Relaxed crystal structures

CuMgO2 (Pmma), relaxed in r2SCAN+U:
{"group": "Pmma", "cell": {"a": 6.068, "b": 4.086, "c": 3.053}, "sites": [["Cu", "2a", 0, 0, 0], ["Mg", "2f", 0.25, 0.5, 0.4863], ["O", "2b", 0, 0.5, 0], ["O", "2e", 0.25, 0, 0.4029]]}

Cu3Cd2O5 (Cmmm), relaxed in r2SCAN+U:
{"group": "Cmmm", "cell": {"a": 3.861, "b": 19.161, "c": 3.123}, "sites": [["Cu", "2a", 0, 0, 0], ["Cu", "4i", 0, 0.1995, 0], ["Cd", "4j", 0, 0.3995, 0.5], ["O", "2b", 0.5, 0, 0], ["O", "4i", 0, 0.0999, 0], ["O", "4i", 0, 0.3002, 0]]}

Ca3Cu4O7 (Cmmm), relaxed in r2SCAN+U:
{"group": "Cmmm", "cell": {"a": 3.862, "b": 26.835, "c": 3.175}, "sites": [["Cu", "4i", 0, 0.0715, 0], ["Cu", "4i", 0, 0.2142, 0], ["Ca", "2c", 0.5, 0, 0.5], ["Ca", "4j", 0, 0.3568, 0.5], ["O", "2a", 0, 0, 0], ["O", "4i", 0, 0.143, 0], ["O", "4i", 0, 0.2858, 0], ["O", "4i", 0, 0.4283, 0]]}

LaCuO3 (C2/m), relaxed in r2SCAN+U:
{"group": "C2/m", "cell": {"a": 12.788, "b": 5.533, "c": 4.023, "beta": 98.95}, "sites": [["La", "4i", 0.163, 0, 0.2185], ["Cu", "4i", 0.4182, 0, 0.177], ["O", "4g", 0, 0.2748, 0], ["O", "8j", 0.1675, 0.2656, 0.7056]]}
